Relaxed structures: In0.6875Ga0.3125As0.8125P0.1875/In0.25Al0.75As on InP(001)

Each layer is strained to the substrate's lattice, and an alloy is one quasirandom cell.

A superlattice of the two layers (Al17As44Ga6In25P4), relaxed in r2SCAN:
96
Lattice="8.3226 0 0 0 8.3226 0 0 0 34.7564" pbc="T T T"
In 4.243 0.01 0.728
In 8.242 0.01 0.701
Ga 8.271 4.152 0.7
In 4.183 4.149 0.808
As 2.071 0.023 2.161
As 1.932 4.137 2.168
As 6.369 4.149 2.246
P 6.253 0.006 2.262
In 2.026 6.26 3.702
In 6.287 6.286 3.75
In 6.292 2.03 3.778
In 2.016 2.058 3.781
As 4.138 6.245 5.213
As 4.158 2.069 5.269
As 8.311 1.953 5.436
As 0.017 6.357 5.354
In 0.019 4.189 6.803
In 4.136 4.18 6.779
In 4.174 8.293 6.829
Ga 8.297 8.275 6.873
P 6.337 8.211 8.229
As 6.231 4.271 8.299
As 1.98 8.313 8.316
As 2.085 4.171 8.389
In 6.284 2.027 9.635
Ga 2.039 2.066 9.687
Ga 2.097 6.262 9.714
Ga 6.237 6.299 9.664
P 4.178 6.303 10.928
As 4.075 2.029 11.019
As 8.318 6.187 11.066
As 0.085 2.153 11.162
In 4.149 4.231 12.404
Ga 0.019 4.198 12.524
In 4.174 8.258 12.562
In 8.317 8.301 12.625
As 2.029 4.204 13.948
As 6.302 4.175 13.889
As 2.104 8.297 14.142
P 6.226 8.313 14.056
In 6.224 2.091 15.476
In 6.236 6.234 15.503
In 2.105 2.145 15.573
In 2.096 6.189 15.647
As 4.206 2.101 17.146
As 8.288 2.191 17.059
As 8.275 6.137 17.109
As 4.219 6.227 17.178
Al 4.21 0.011 18.483
In 8.274 0.016 18.505
Al 8.268 4.149 18.513
Al 4.216 4.154 18.517
As 2.186 0.007 19.835
As 2.079 4.155 19.755
As 6.136 0.016 20.025
As 6.241 4.146 19.965
In 2.097 6.22 21.347
Al 6.228 6.231 21.33
In 2.098 2.103 21.363
Al 6.226 2.093 21.382
As 8.23 2.079 22.822
As 4.277 6.232 22.805
As 8.212 6.244 22.778
As 4.257 2.088 22.852
Al 4.204 4.178 24.149
Al 8.275 4.179 24.145
Al 8.279 8.305 24.147
Al 4.207 8.302 24.153
As 2.09 4.26 25.412
As 2.082 8.223 25.43
As 6.228 4.162 25.546
As 6.244 8.32 25.563
In 2.109 2.088 26.893
Al 6.226 2.09 26.897
Al 2.102 6.231 26.883
Al 6.229 6.231 26.896
As 8.318 6.148 28.193
As 8.218 2.172 28.287
As 4.177 6.251 28.29
As 4.278 2.068 28.385
Al 4.206 4.181 29.671
Al 8.278 4.184 29.667
Al 4.218 8.3 29.721
In 8.269 8.296 29.691
As 2.079 4.165 30.912
As 2.168 8.318 31.045
As 6.242 4.187 31.102
As 6.16 8.302 31.254
In 2.078 2.122 32.534
Al 6.236 2.131 32.514
In 2.079 6.199 32.547
Al 6.234 6.195 32.562
As 4.269 2.113 33.951
As 8.209 2.18 33.979
As 8.218 6.143 34.008
As 4.258 6.207 33.984
